Relaxed structures: F-43m ZnSe(110) on P213 RuSi(110)

3 cells of ZnSe(110) on 2 of RuSi(110), with [1-1-2] along [1-10]; the film is strained by −3.8% and −3.8% in the plane and +3.1% along its normal. The learned potential PET-MAD placed the film on the substrate, for up to three pairs of terminations. DFT then relaxed up to 6 Å on each side of the interface, with the rest of the substrate held and the rest of the film rigid, and the same atoms of each slab alone.

The interface (56 Ru, 30 Se, 56 Si and 30 Zn atoms), relaxed in r2SCAN+rVV10:
172
Lattice="0 6.6485 0 -9.4023 0 0 0 0 56" pbc="T T F"
Si -6.559 3.233 6.678
Si -1.858 3.233 6.678
Ru -8.878 2.634 7.201
Ru -4.176 2.634 7.201
Si -7.508 0.644 7.35
Si -2.806 0.644 7.35
Ru -5.184 0.105 7.948
Ru -0.482 0.105 7.948
Ru -7.497 4.997 8.073
Ru -2.796 4.997 8.073
Si -5.087 4.452 8.615
Si -0.386 4.452 8.615
Ru -6.482 2.418 8.888
Ru -1.78 2.418 8.888
Si -8.963 1.733 9.415
Si -4.262 1.733 9.415
Si -6.613 6.608 9.864
Si -1.912 6.608 9.864
Si -7.447 3.952 10.456
Si -2.746 3.952 10.456
Ru -8.857 5.855 10.46
Ru -4.156 5.855 10.46
Ru -7.604 1.663 11.347
Ru -2.903 1.663 11.347
Ru -5.256 3.335 11.272
Ru -0.555 3.335 11.272
Si -5.114 1.078 12.119
Si -0.413 1.078 12.119
Ru -6.487 5.785 12.119
Ru -1.786 5.785 12.119
Si -8.99 4.986 12.703
Si -4.288 4.986 12.703
Si -6.639 3.324 13.197
Si -1.938 3.324 13.197
Si -7.465 0.584 13.781
Si -2.763 0.584 13.781
Ru -8.838 2.525 13.781
Ru -4.136 2.525 13.781
Ru -5.266 0 14.579
Ru -0.565 0 14.579
Ru -7.616 4.986 14.644
Ru -2.915 4.986 14.644
Ru -6.487 2.461 15.443
Ru -1.786 2.461 15.443
Si -5.114 4.403 15.443
Si -0.413 4.403 15.443
Si -8.99 1.662 16.027
Si -4.288 1.662 16.027
Si -6.639 0 16.521
Si -1.938 0 16.521
Si -7.465 3.908 17.105
Si -2.763 3.908 17.105
Ru -8.838 5.85 17.105
Ru -4.136 5.85 17.105
Ru -5.266 3.324 17.904
Ru -0.565 3.324 17.904
Ru -7.616 1.662 17.968
Ru -2.915 1.662 17.968
Si -5.114 1.078 18.767
Si -0.413 1.078 18.767
Ru -6.487 5.785 18.767
Ru -1.786 5.785 18.767
Si -8.99 4.986 19.351
Si -4.288 4.986 19.351
Si -6.639 3.324 19.846
Si -1.938 3.324 19.846
Si -7.465 0.584 20.429
Si -2.763 0.584 20.429
Ru -8.838 2.525 20.429
Ru -4.136 2.525 20.429
Ru -5.266 0 21.228
Ru -0.565 0 21.228
Ru -7.616 4.986 21.293
Ru -2.915 4.986 21.293
Ru -6.487 2.461 22.091
Ru -1.786 2.461 22.091
Si -5.114 4.403 22.091
Si -0.413 4.403 22.091
Si -8.99 1.662 22.675
Si -4.288 1.662 22.675
Si -6.639 0 23.17
Si -1.938 0 23.17
Si -7.465 3.908 23.753
Si -2.763 3.908 23.753
Ru -8.838 5.85 23.753
Ru -4.136 5.85 23.753
Ru -0.561 3.326 24.535
Ru -7.607 1.661 24.592
Ru -2.91 1.659 24.62
Ru -5.254 3.326 24.556
Si -5.1 1.067 25.437
Si -0.403 1.057 25.395
Ru -6.497 5.772 25.39
Ru -1.811 5.755 25.376
Si -8.974 5.032 26.005
Si -4.248 5.028 26.024
Si -6.578 3.341 26.51
Si -1.921 3.324 26.491
Ru -8.769 2.596 26.978
Si -7.462 0.579 27.091
Si -2.756 0.57 27.126
Ru -4.119 2.553 27.093
Ru -0.458 0.123 27.69
Ru -5.248 6.643 27.798
Ru -7.599 4.966 27.952
Ru -2.821 4.975 28.001
Si -0.429 4.435 28.601
Si -5.118 4.459 28.606
Ru -1.633 2.465 28.704
Ru -6.518 2.446 28.786
Si -4.384 1.531 29.227
Si -8.82 1.854 29.212
Zn -1.714 6.479 29.846
Zn -6.587 0.086 30.044
Zn -3.145 4.233 30.426
Se -8.798 5.531 30.58
Se -5.717 3.743 30.885
Se -2.838 1.646 30.952
Se -8.959 2.198 32.527
Se -5.84 0.144 32.563
Se -2.488 4.757 32.721
Zn -6.599 2.401 32.833
Zn -0.058 4.488 32.771
Zn -3.511 0.249 32.979
Zn -0.14 1.397 34.701
Zn -3.336 3.635 34.723
Zn -6.491 5.826 34.73
Se -2.564 1.376 34.835
Se -5.73 3.545 34.767
Se -8.871 5.725 34.765
Se -5.733 0.203 36.815
Zn -3.34 0.262 36.815
Se -8.867 2.419 36.815
Zn -6.474 2.478 36.815
Se -2.599 4.635 36.815
Zn -0.206 4.694 36.815
Se -2.599 1.311 38.874
Zn -0.206 1.369 38.873
Se -5.733 3.527 38.874
Zn -3.34 3.586 38.873
Se -8.867 5.743 38.874
Zn -6.474 5.802 38.873
Se -5.733 0.203 40.932
Zn -3.34 0.262 40.932
Se -8.867 2.419 40.932
Zn -6.474 2.478 40.932
Se -2.599 4.635 40.932
Zn -0.206 4.694 40.932
Se -2.599 1.311 42.991
Zn -0.206 1.369 42.99
Se -5.733 3.527 42.991
Zn -3.34 3.586 42.99
Se -8.867 5.743 42.991
Zn -6.474 5.802 42.99
Zn -3.355 0.245 45.01
Zn -6.489 2.461 45.01
Zn -0.221 4.678 45.01
Se -5.751 0.18 45.077
Se -8.886 2.396 45.077
Se -2.617 4.612 45.077
Se -2.596 1.312 47.054
Se -5.73 3.529 47.054
Se -8.864 5.745 47.054
Zn -0.193 1.386 47.211
Zn -3.327 3.602 47.211
Zn -6.461 5.819 47.211
Zn -6.714 2.134 48.687
Zn -0.446 4.35 48.687
Zn -3.58 6.566 48.687
Se -5.819 0.076 49.367
Se -8.954 2.292 49.367
Se -2.685 4.508 49.367

The strained slab of F-43m ZnSe(110) alone (30 Se and 30 Zn atoms), relaxed in r2SCAN+rVV10:
60
Lattice="0 6.6485 0 -9.4023 0 0 0 0 32" pbc="T T F"
Se -2.671 1.175 6.538
Se -5.805 3.391 6.538
Se -8.938 5.607 6.536
Zn -0.432 1.016 7.215
Zn -3.567 3.232 7.214
Zn -6.701 5.449 7.215
Zn -3.31 0.269 8.694
Zn -6.444 2.485 8.693
Zn -0.174 4.701 8.692
Se -5.713 0.195 8.848
Se -8.847 2.41 8.848
Se -2.58 4.627 8.849
Se -2.595 1.277 10.829
Se -5.729 3.493 10.828
Se -8.864 5.709 10.828
Zn -0.199 1.341 10.891
Zn -3.333 3.557 10.892
Zn -6.467 5.774 10.892
Se -5.711 0.191 12.913
Zn -3.319 0.25 12.912
Se -8.845 2.407 12.913
Zn -6.453 2.466 12.912
Se -2.577 4.623 12.913
Zn -0.184 4.682 12.912
Se -2.577 1.299 14.972
Zn -0.184 1.358 14.971
Se -5.711 3.515 14.972
Zn -3.319 3.574 14.971
Se -8.845 5.731 14.972
Zn -6.453 5.79 14.971
Se -5.711 0.191 17.03
Zn -3.319 0.25 17.029
Se -8.845 2.407 17.03
Zn -6.453 2.466 17.029
Se -2.577 4.623 17.03
Zn -0.184 4.682 17.029
Se -2.577 1.299 19.089
Zn -0.184 1.358 19.088
Se -5.711 3.515 19.089
Zn -3.319 3.574 19.088
Se -8.845 5.731 19.089
Zn -6.453 5.79 19.088
Zn -3.334 0.234 21.107
Zn -6.468 2.45 21.107
Zn -0.2 4.666 21.107
Se -5.73 0.169 21.174
Se -8.864 2.385 21.174
Se -2.596 4.601 21.174
Se -2.575 1.301 23.151
Se -5.709 3.517 23.151
Se -8.843 5.733 23.151
Zn -0.171 1.375 23.309
Zn -3.305 3.591 23.309
Zn -6.439 5.807 23.309
Zn -6.692 2.122 24.785
Zn -0.424 4.338 24.785
Zn -3.558 6.555 24.785
Se -5.798 0.064 25.464
Se -8.932 2.28 25.464
Se -2.664 4.496 25.464
